Relaxed structures from a DFT study of Co on Zn's site at the coherent twin boundary on (111) in ZnTe (F-43m)

They can include metastable forms and reference structures, such as a clean host or a free molecule. Learned potentials proposed many of the starting structures, and made any amorphous part.

A guest at one site (CoTe120Zn119, net moment 3 μB), relaxed in r2SCAN:
240
Lattice="12.9704 -7.4884 0 0 14.9769 0 0 0 35.3345" pbc="T T T"
Te 6.484 -3.738 2.631
Te 10.814 -3.746 2.631
Te 0 0 2.63
Te 4.323 0.042 2.646
Te 8.647 0 2.63
Te 2.198 3.724 2.646
Te 6.45 3.724 2.646
Te 10.803 3.742 2.631
Te 0.005 7.485 2.631
Te 4.323 7.489 2.63
Te 8.642 7.485 2.631
Te 2.163 11.239 2.631
Zn 8.647 -4.992 3.512
Zn 2.168 -1.239 3.511
Zn 6.478 -1.239 3.511
Zn 10.81 -1.249 3.512
Zn 0.011 2.497 3.511
Co 4.324 2.497 3.513
Zn 8.636 2.497 3.511
Zn 2.166 6.23 3.511
Zn 6.481 6.231 3.511
Zn 10.808 6.24 3.512
Zn 0 9.985 3.512
Zn 4.324 9.986 3.512
Te 4.324 2.496 6.116
Te 8.647 -4.992 6.159
Te 2.162 -1.247 6.158
Te 6.484 -1.247 6.158
Te 10.809 -1.248 6.159
Te 0.001 2.496 6.158
Te 8.646 2.496 6.158
Te 2.162 6.239 6.158
Te 6.485 6.239 6.158
Te 10.809 6.24 6.159
Te 0 9.985 6.159
Te 4.324 9.985 6.159
Zn 10.809 -6.24 7.046
Zn 4.324 -2.495 7.046
Zn 8.647 -2.495 7.046
Zn 10.808 1.248 7.046
Zn 2.169 1.252 7.038
Zn 6.478 1.252 7.038
Zn 0 4.992 7.046
Zn 4.323 4.984 7.038
Zn 8.647 4.992 7.046
Zn 2.162 8.736 7.046
Zn 6.485 8.736 7.046
Zn 0 12.482 7.046
Te 10.809 -6.24 9.703
Te 4.323 -2.497 9.703
Te 8.646 -2.496 9.703
Te 2.164 1.25 9.697
Te 6.482 1.25 9.697
Te 10.808 1.248 9.703
Te -0.001 4.993 9.703
Te 4.323 4.989 9.697
Te 8.647 4.993 9.703
Te 2.162 8.736 9.703
Te 6.485 8.736 9.703
Te 0 12.481 9.703
Zn 8.647 -4.992 10.59
Zn 2.162 -1.246 10.588
Zn 6.484 -1.246 10.587
Zn 10.808 -1.248 10.59
Zn 0.002 2.496 10.587
Zn 4.323 2.496 10.59
Zn 8.645 2.496 10.587
Zn 2.163 6.239 10.587
Zn 6.484 6.239 10.587
Zn 10.809 6.241 10.59
Zn 0 9.984 10.59
Zn 4.323 9.984 10.59
Te 8.647 -4.992 13.236
Te 2.162 -1.247 13.234
Te 6.485 -1.247 13.234
Te 10.809 -1.248 13.236
Te 0.001 2.496 13.234
Te 4.324 2.496 13.235
Te 8.646 2.496 13.234
Te 2.163 6.24 13.234
Te 6.484 6.24 13.234
Te 10.809 6.24 13.236
Te 0 9.985 13.236
Te 4.324 9.985 13.236
Zn 6.485 -3.743 14.117
Zn 10.809 -3.745 14.117
Zn 0 0 14.118
Zn 4.324 0 14.118
Zn 8.647 0 14.118
Zn 2.162 3.744 14.118
Zn 6.485 3.744 14.118
Zn 10.808 3.744 14.118
Zn 0.001 7.488 14.118
Zn 4.323 7.488 14.118
Zn 8.646 7.488 14.118
Zn 2.162 11.233 14.118
Te 6.485 -3.744 16.765
Te 10.809 -3.745 16.765
Te 0 0 16.766
Te 4.324 0 16.766
Te 8.647 0 16.766
Te 2.162 3.744 16.766
Te 6.485 3.744 16.766
Te 10.809 3.744 16.765
Te 0.001 7.488 16.765
Te 4.324 7.488 16.766
Te 8.647 7.488 16.766
Te 2.162 11.233 16.766
Zn 10.809 -6.241 17.649
Zn 4.324 -2.496 17.649
Zn 8.647 -2.496 17.649
Zn 2.162 1.248 17.649
Zn 6.485 1.248 17.649
Zn 10.809 1.248 17.649
Zn 0 4.992 17.649
Zn 4.324 4.992 17.649
Zn 8.647 4.992 17.649
Zn 2.162 8.737 17.649
Zn 6.485 8.737 17.649
Zn 0 12.48 17.649
Te 10.809 -6.241 20.297
Te 4.324 -2.496 20.297
Te 8.647 -2.496 20.297
Te 2.162 1.248 20.297
Te 6.485 1.248 20.297
Te 10.809 1.248 20.297
Te 0 4.992 20.297
Te 4.324 4.992 20.297
Te 8.647 4.992 20.297
Te 2.162 8.737 20.297
Te 6.486 8.736 20.297
Te 0 12.481 20.297
Zn 8.647 -4.992 21.18
Zn 2.162 -1.248 21.18
Zn 6.486 -1.248 21.18
Zn 10.809 -1.248 21.18
Zn 0 2.496 21.18
Zn 4.324 2.496 21.18
Zn 8.647 2.496 21.18
Zn 2.162 6.24 21.18
Zn 6.485 6.24 21.18
Zn 10.809 6.24 21.18
Zn 0 9.984 21.18
Zn 4.324 9.984 21.18
Te 8.647 -4.992 23.827
Te 2.162 -1.248 23.828
Te 6.486 -1.248 23.827
Te 10.809 -1.248 23.827
Te 0 2.496 23.828
Te 4.324 2.496 23.828
Te 8.647 2.496 23.827
Te 2.162 6.24 23.827
Te 6.485 6.24 23.827
Te 10.809 6.24 23.827
Te 0 9.985 23.827
Te 4.324 9.984 23.827
Zn 6.485 -3.744 24.716
Zn 10.809 -3.744 24.716
Zn 0 0 24.717
Zn 4.324 0 24.716
Zn 8.647 0 24.717
Zn 2.162 3.744 24.716
Zn 6.486 3.744 24.716
Zn 10.809 3.744 24.716
Zn 0 7.488 24.716
Zn 4.324 7.489 24.717
Zn 8.647 7.488 24.716
Zn 2.162 11.233 24.716
Te 6.486 -3.744 27.373
Te 10.809 -3.744 27.373
Te 0 0 27.374
Te 4.324 0 27.373
Te 8.648 0 27.374
Te 2.162 3.744 27.373
Te 6.486 3.744 27.373
Te 10.809 3.744 27.373
Te 0.001 7.488 27.373
Te 4.324 7.489 27.374
Te 8.647 7.488 27.373
Te 2.162 11.233 27.373
Zn 8.647 -4.992 28.26
Zn 2.162 -1.248 28.261
Zn 6.486 -1.248 28.261
Zn 10.81 -1.249 28.262
Zn 0.001 2.496 28.261
Zn 4.324 2.496 28.261
Zn 8.647 2.496 28.261
Zn 2.162 6.24 28.261
Zn 6.486 6.24 28.261
Zn 10.808 6.24 28.262
Zn 0.001 9.985 28.26
Zn 4.324 9.986 28.262
Te 8.647 -4.992 30.905
Te 2.162 -1.248 30.907
Te 6.486 -1.248 30.907
Te 10.811 -1.249 30.908
Te 0 2.496 30.907
Te 4.324 2.496 30.906
Te 8.647 2.496 30.907
Te 2.162 6.241 30.907
Te 6.485 6.241 30.907
Te 10.807 6.239 30.908
Te 0 9.985 30.905
Te 4.324 9.987 30.908
Zn 10.808 -6.241 31.789
Zn 4.324 -2.493 31.793
Zn 8.648 -2.496 31.789
Zn 2.162 1.248 31.79
Zn 6.485 1.248 31.79
Zn 10.81 1.248 31.789
Zn 0.003 4.991 31.793
Zn 4.324 4.992 31.79
Zn 8.645 4.991 31.793
Zn 2.162 8.737 31.789
Zn 6.485 8.737 31.789
Zn 0 12.481 31.789
Te 4.324 -2.49 34.442
Te 8.648 -2.496 34.436
Te 2.162 1.248 34.437
Te 6.485 1.248 34.437
Te 10.81 1.247 34.436
Te 0.005 4.99 34.442
Te 4.324 4.992 34.437
Te 8.642 4.99 34.442
Te 12.969 4.992 34.436
Te 2.162 8.738 34.436
Te 6.485 8.738 34.436
Te 10.808 8.736 34.436
Zn 6.485 -3.743 35.319
Zn 10.81 -3.745 35.319
Zn 0 0 35.318
Zn 4.324 0.006 35.33
Zn 8.647 0 35.318
Zn 2.167 3.741 35.33
Zn 6.481 3.742 35.329
Zn 10.808 3.743 35.319
Zn 0.002 7.488 35.319
Zn 4.324 7.489 35.318
Zn 8.646 7.488 35.319
Zn 2.162 11.234 35.319

A guest at one site (CoTe120Zn119, net moment 3 μB), relaxed in r2SCAN:
240
Lattice="12.9704 -7.4884 0 0 14.9769 0 0 0 35.3345" pbc="T T T"
Te 6.485 -3.744 2.63
Te 10.809 -3.745 2.629
Te 0 0 2.585
Te 4.322 0 2.629
Te 8.647 0 2.63
Te 2.162 3.743 2.629
Te 6.486 3.745 2.63
Te 10.81 3.745 2.629
Te 0 7.488 2.63
Te 4.324 7.489 2.629
Te 8.649 7.489 2.629
Te 2.161 11.234 2.629
Zn 8.648 -4.992 3.511
Zn 2.155 -1.244 3.503
Zn 6.485 -1.248 3.511
Zn 10.809 -1.249 3.511
Zn 0 2.488 3.503
Zn 4.324 2.496 3.511
Zn 8.648 2.497 3.511
Zn 2.162 6.24 3.511
Zn 6.487 6.241 3.511
Zn 10.816 6.245 3.503
Zn 0 9.985 3.511
Zn 4.323 9.985 3.511
Te 8.647 -4.992 6.158
Te 2.159 -1.246 6.152
Te 6.485 -1.247 6.158
Te 10.809 -1.249 6.158
Te 0 2.493 6.152
Te 4.324 2.496 6.159
Te 8.648 2.496 6.158
Te 2.162 6.24 6.158
Te 6.486 6.241 6.158
Te 10.812 6.242 6.152
Te 0 9.985 6.158
Te 4.323 9.985 6.158
Zn 10.809 -6.24 7.045
Zn 4.321 -2.494 7.042
Zn 8.647 -2.496 7.046
Zn 2.162 1.248 7.045
Zn 6.486 1.249 7.046
Zn 10.809 1.248 7.046
Zn 0 4.99 7.042
Zn 4.324 4.992 7.046
Zn 8.65 4.994 7.042
Zn 2.162 8.736 7.046
Zn 6.485 8.737 7.046
Zn 0 12.481 7.045
Te 10.809 -6.241 9.702
Te 4.322 -2.496 9.701
Te 8.647 -2.496 9.704
Te 2.162 1.248 9.702
Te 6.486 1.248 9.704
Te 10.809 1.248 9.704
Te 0 4.991 9.701
Te 4.324 4.992 9.704
Te 8.648 4.993 9.701
Te 2.162 8.736 9.704
Te 6.485 8.737 9.704
Te 0 12.481 9.702
Zn 8.647 -4.992 10.59
Zn 2.161 -1.248 10.59
Zn 6.484 -1.248 10.59
Zn 10.809 -1.249 10.59
Zn 0 2.496 10.59
Zn 4.323 2.496 10.59
Zn 8.647 2.497 10.59
Zn 2.161 6.24 10.59
Zn 6.486 6.24 10.59
Zn 10.809 6.24 10.59
Zn 0 9.985 10.59
Zn 4.323 9.985 10.59
Te 8.647 -4.992 13.236
Te 2.162 -1.248 13.236
Te 6.485 -1.248 13.236
Te 10.809 -1.248 13.236
Te 0 2.496 13.236
Te 4.323 2.496 13.236
Te 8.647 2.496 13.236
Te 2.162 6.24 13.236
Te 6.486 6.24 13.236
Te 10.809 6.24 13.236
Te 0 9.985 13.236
Te 4.324 9.985 13.236
Zn 6.485 -3.744 14.119
Zn 10.809 -3.744 14.119
Zn 0 0 14.119
Zn 4.323 0 14.119
Zn 8.647 0 14.118
Zn 2.162 3.744 14.119
Zn 6.485 3.744 14.119
Zn 10.809 3.744 14.119
Zn 0 7.489 14.119
Zn 4.324 7.488 14.118
Zn 8.647 7.488 14.119
Zn 2.162 11.233 14.119
Te 6.485 -3.744 16.767
Te 10.809 -3.744 16.767
Te 0 0 16.767
Te 4.324 0 16.767
Te 8.647 0 16.766
Te 2.162 3.744 16.767
Te 6.485 3.744 16.767
Te 10.809 3.744 16.767
Te 0 7.488 16.767
Te 4.324 7.488 16.766
Te 8.647 7.488 16.767
Te 2.162 11.233 16.767
Zn 10.809 -6.241 17.65
Zn 4.324 -2.496 17.65
Zn 8.647 -2.496 17.65
Zn 2.162 1.248 17.65
Zn 6.485 1.248 17.65
Zn 10.808 1.248 17.65
Zn 0 4.992 17.65
Zn 4.323 4.992 17.65
Zn 8.647 4.992 17.65
Zn 2.162 8.736 17.65
Zn 6.485 8.736 17.65
Zn 0 12.481 17.65
Te 10.809 -6.241 20.298
Te 4.324 -2.496 20.298
Te 8.647 -2.496 20.298
Te 2.162 1.248 20.298
Te 6.485 1.248 20.298
Te 10.809 1.248 20.298
Te 0 4.992 20.298
Te 4.323 4.992 20.298
Te 8.647 4.992 20.298
Te 2.162 8.736 20.298
Te 6.485 8.736 20.298
Te 0 12.481 20.298
Zn 8.647 -4.993 21.181
Zn 2.162 -1.248 21.181
Zn 6.485 -1.248 21.182
Zn 10.809 -1.248 21.182
Zn 0 2.496 21.181
Zn 4.323 2.496 21.181
Zn 8.647 2.496 21.182
Zn 2.162 6.24 21.182
Zn 6.485 6.24 21.182
Zn 10.809 6.24 21.181
Zn 0 9.984 21.181
Zn 4.324 9.985 21.181
Te 8.647 -4.993 23.828
Te 2.162 -1.248 23.828
Te 6.485 -1.249 23.829
Te 10.809 -1.248 23.829
Te 0 2.496 23.829
Te 4.323 2.496 23.828
Te 8.647 2.496 23.829
Te 2.161 6.24 23.829
Te 6.485 6.24 23.829
Te 10.809 6.24 23.828
Te 0 9.985 23.828
Te 4.324 9.985 23.829
Zn 6.486 -3.745 24.718
Zn 10.809 -3.745 24.717
Zn 0 0 24.717
Zn 4.323 0 24.717
Zn 8.647 0 24.716
Zn 2.162 3.744 24.717
Zn 6.484 3.743 24.718
Zn 10.809 3.744 24.717
Zn 0 7.489 24.718
Zn 4.323 7.488 24.716
Zn 8.647 7.488 24.717
Zn 2.162 11.232 24.717
Te 6.488 -3.746 27.376
Te 10.809 -3.744 27.375
Te 0 0 27.374
Te 4.324 0 27.375
Te 8.647 0 27.374
Te 2.162 3.745 27.375
Te 6.483 3.743 27.376
Te 10.808 3.744 27.375
Te 0 7.491 27.376
Te 4.324 7.488 27.373
Te 8.647 7.488 27.375
Te 2.162 11.233 27.374
Zn 8.65 -4.994 28.265
Zn 2.162 -1.248 28.262
Zn 6.486 -1.249 28.261
Zn 10.809 -1.247 28.261
Zn 0 2.496 28.262
Zn 4.321 2.495 28.265
Zn 8.646 2.496 28.261
Zn 2.162 6.241 28.261
Zn 6.485 6.24 28.261
Zn 10.809 6.241 28.262
Zn 0 9.988 28.265
Zn 4.325 9.984 28.261
Te 8.652 -4.995 30.912
Te 2.162 -1.248 30.907
Te 6.486 -1.249 30.907
Te 10.809 -1.247 30.907
Te 0 2.496 30.907
Te 4.319 2.493 30.912
Te 8.646 2.496 30.906
Te 2.162 6.242 30.906
Te 6.485 6.239 30.907
Te 10.809 6.241 30.907
Te 0 9.99 30.912
Te 4.325 9.984 30.906
Zn 10.813 -6.243 31.799
Zn 4.324 -2.496 31.788
Zn 8.649 -2.497 31.789
Zn 2.157 1.246 31.799
Zn 6.484 1.247 31.789
Zn 10.809 1.25 31.789
Zn 0 4.992 31.788
Zn 4.322 4.992 31.789
Zn 8.647 4.992 31.788
Zn 2.162 8.738 31.789
Zn 6.487 8.736 31.789
Zn 0 12.486 31.799
Te 4.324 -2.496 34.435
Te 8.652 -2.5 34.436
Te 2.126 1.228 34.45
Te 6.48 1.246 34.436
Te 10.81 1.254 34.436
Te 0 4.992 34.435
Te 4.319 4.989 34.436
Te 8.647 4.992 34.435
Te 2.161 8.742 34.436
Te 6.491 8.735 34.436
Te 0 12.522 34.45
Te 10.845 -6.261 34.45
Zn 10.813 -3.754 35.316
Zn 6.486 -3.745 35.317
Co 0.001 0 35.317
Zn 4.313 0.001 35.316
Zn 8.647 0 35.317
Zn 2.158 3.734 35.316
Zn 6.485 3.744 35.317
Zn 10.816 3.753 35.316
Zn 0 7.489 35.317
Zn 4.324 7.488 35.317
Zn 8.658 7.49 35.316
Zn 2.155 11.242 35.316
